Relaxed point defects in NaCu3Ru4O12 (Im-3)

Each is one defect in a periodic cell, named by the atoms that it adds and removes. Nearby atoms may have rearranged, and its site needn't be the most stable one. Unless it was free, the lattice is the bulk crystal's, which may come from another functional.

One O vacancy (Cu12Na4O47Ru16, net moment 24 μB), relaxed in r2SCAN:
79
Lattice="7.3805 7.3805 0 0 -7.3805 7.3805 7.3805 0 -7.3805" pbc="T T T"
O 11.082 2.416 -6
O 11.068 4.986 -5.988
Ru 9.278 1.836 -5.52
Ru 12.917 5.55 -5.542
O 7.381 -1.118 -5.204
O 8.759 3.666 -4.989
O 13.387 3.707 -4.985
Cu 7.381 0.167 -3.87
Cu 7.381 -3.691 -3.686
Cu 3.697 -0.004 -3.678
Cu 11.064 -0.004 -3.678
O 9.744 1.355 -3.681
O 12.342 1.411 -3.68
Cu 7.381 3.666 -3.687
Na 11.095 3.711 -3.668
O 9.779 5.989 -3.692
O 12.379 5.986 -3.691
O 7.381 1.373 -2.433
O 8.787 3.694 -2.398
O 13.379 3.687 -2.383
O 7.381 -1.285 -2.317
Ru 5.565 -1.839 -1.849
Ru 9.196 -1.839 -1.849
Ru 12.916 1.841 -1.832
Ru 5.536 1.852 -1.84
Ru 9.225 1.852 -1.84
Ru 9.231 5.533 -1.848
O 11.077 2.394 -1.374
O 11.08 4.997 -1.393
O 2.321 -0.003 -1.305
O 5.114 0.006 -1.286
O 9.647 0.006 -1.286
O 12.44 -0.003 -1.305
O 6.102 -5.126 0.028
O 8.659 -5.126 0.028
Cu 3.692 -3.676 -0.008
Cu 7.381 -3.713 0.023
Cu 11.069 -3.676 -0.008
O 6.088 -2.314 0.003
O 8.673 -2.314 0.003
Cu 3.705 -0.008 -0.004
Na 7.381 -0.002 0.002
Cu 11.056 -0.008 -0.004
O 6.095 2.294 0.002
O 8.666 2.294 0.002
Cu 7.381 3.686 0.007
O 6.077 5.074 -0.005
O 8.684 5.074 -0.005
O 2.302 0.002 1.28
O 5.076 -0.003 1.308
O 9.685 -0.003 1.308
O 12.459 0.002 1.28
O 3.679 -4.964 1.381
O 3.693 -2.394 1.392
Ru 5.535 -1.854 1.848
Ru 9.226 -1.854 1.848
Ru 1.844 -1.831 1.839
Ru 5.483 -5.544 1.861
Ru 5.537 1.845 1.856
Ru 9.224 1.845 1.856
O 7.381 -1.305 2.308
O 7.381 1.298 2.32
O 1.374 -3.674 2.395
O 6.002 -3.715 2.392
O 2.419 -5.969 3.7
O 5.017 -6.025 3.699
Na 3.666 -3.669 3.712
O 2.382 -1.394 3.69
O 4.982 -1.391 3.688
Cu 7.381 -0.006 3.695
O 1.382 -3.694 4.997
O 5.974 -3.687 4.982
O 7.381 -1.303 5.082
O 7.381 1.288 5.084
Ru 1.845 -5.54 5.549
Ru 5.53 -1.847 5.533
O 3.684 -4.986 6.006
O 3.681 -2.383 5.987
Na 7.381 -0.029 7.322
